Relaxed point defects in GaV3N2 (P63/mmc)

Each is one defect in a periodic cell, named by the atoms that it adds and removes. Nearby atoms may have rearranged, and its site needn't be the most stable one. Unless it was free, the lattice is the bulk crystal's, which may come from another functional.

One N vacancy (Ga24N47V72), relaxed in r2SCAN:
143
Lattice="0 -9.9851 0 8.8697 4.9926 0 0 19.9702 17.7546" pbc="T T T"
V 1.476 -7.489 0
V 5.913 -4.994 0.008
V 7.393 -2.496 0
V 0 -0.001 0.006
V 2.956 -0.001 0.008
N 0 -6.641 1.204
N 2.957 -6.642 1.202
N 1.479 -4.145 1.202
N 4.433 -4.145 1.203
N 7.391 -4.145 1.206
N 0 -1.651 1.204
N 2.956 -1.652 1.204
N 5.913 -1.649 1.202
N 1.479 0.847 1.206
N 4.437 0.847 1.203
N 7.391 0.847 1.202
N 5.913 3.341 1.204
V 1.48 -5.823 2.308
V 0 -3.33 2.307
V 2.955 -3.329 2.309
V 5.911 -3.326 2.308
V 1.477 -0.832 2.306
V 4.431 -0.831 2.307
V 7.39 -0.831 2.308
V 0 1.666 2.307
V 2.959 1.666 2.308
V 5.914 1.663 2.309
V 4.438 4.162 2.307
V 7.392 4.161 2.306
Ga 0 -4.958 4.447
Ga 1.478 -2.466 4.445
Ga 4.439 -2.47 4.442
Ga 0 0.032 4.447
Ga 2.959 0.028 4.444
Ga 5.921 0.028 4.444
Ga 1.475 2.527 4.446
Ga 4.431 2.522 4.442
Ga 7.391 2.526 4.445
Ga 2.949 5.02 4.444
Ga 5.911 5.02 4.444
Ga 7.395 7.519 4.446
V 1.48 -0.84 6.577
V 0 1.664 6.587
V 2.962 1.661 6.574
V 5.913 1.661 6.576
V 1.475 4.161 6.584
V 4.413 4.151 6.567
V 7.389 4.152 6.577
V 0 6.666 6.586
V 2.957 6.654 6.576
V 5.908 6.653 6.574
V 4.457 9.144 6.567
V 7.395 9.154 6.584
N 1.446 0.858 7.706
N 0 3.343 7.713
N 2.903 3.327 7.707
N 5.901 3.347 7.688
N 1.468 5.839 7.679
N 4.464 5.83 7.689
N 7.424 5.851 7.706
N 2.969 8.339 7.688
N 5.966 8.319 7.707
N 0 8.377 7.715
N 4.406 10.822 7.689
N 7.402 10.831 7.679
V 2.985 5.001 8.849
V 1.481 7.477 8.826
V 5.885 9.993 8.849
V 7.389 12.469 8.826
V 4.384 2.507 8.886
V 0 4.984 8.943
V 6.006 5.008 8.908
V 4.486 7.499 8.886
V 2.864 10.001 8.908
V 1.323 2.443 8.992
V 7.547 7.436 8.992
V 0 10.111 9.003
N 1.466 4.149 10.088
N 4.438 4.155 10.074
N 0 6.649 10.081
N 2.961 6.644 10.062
N 5.962 6.648 10.104
N 1.454 9.131 10.1
N 4.432 9.148 10.074
N 7.404 9.142 10.088
N 2.908 11.64 10.104
N 5.909 11.636 10.062
N 7.416 14.123 10.1
V 1.427 10.83 11.14
V 7.442 15.823 11.14
V 0 3.309 11.16
V 1.48 5.835 11.178
V 4.437 5.831 11.184
V 0 8.326 11.18
V 2.964 8.32 11.182
V 5.928 8.325 11.176
V 4.433 10.824 11.184
V 7.389 10.828 11.178
V 2.941 13.317 11.176
V 5.906 13.312 11.182
Ga 1.478 7.465 13.313
Ga 0 9.961 13.305
Ga 2.948 9.965 13.294
Ga 5.914 9.962 13.31
Ga 1.469 12.459 13.302
Ga 4.433 12.459 13.31
Ga 7.392 12.457 13.313
Ga 0 14.954 13.3
Ga 2.955 14.954 13.31
Ga 5.921 14.958 13.294
Ga 4.437 17.452 13.31
Ga 7.401 17.451 13.302
V 0 8.321 15.449
V 1.475 10.821 15.427
V 4.431 10.817 15.44
V 0 13.314 15.431
V 2.955 13.312 15.442
V 5.916 13.317 15.442
V 1.476 15.808 15.442
V 4.439 15.809 15.44
V 7.395 15.813 15.427
V 2.954 18.309 15.442
V 5.915 18.305 15.442
V 7.393 20.8 15.442
N 0 11.632 16.54
N 2.951 11.632 16.546
N 1.475 14.129 16.545
N 4.435 14.131 16.546
N 7.392 14.135 16.547
N 0 16.627 16.548
N 2.957 16.628 16.543
N 5.919 16.624 16.546
N 1.477 19.127 16.547
N 4.435 19.123 16.546
N 7.395 19.121 16.545
N 5.913 21.62 16.543
V 4.431 12.482 17.746
V 2.956 14.978 17.749
V 1.48 17.474 17.748
V 4.439 17.474 17.746
V 5.913 19.97 17.749
V 7.39 22.466 17.748
V 0 14.978 17.753
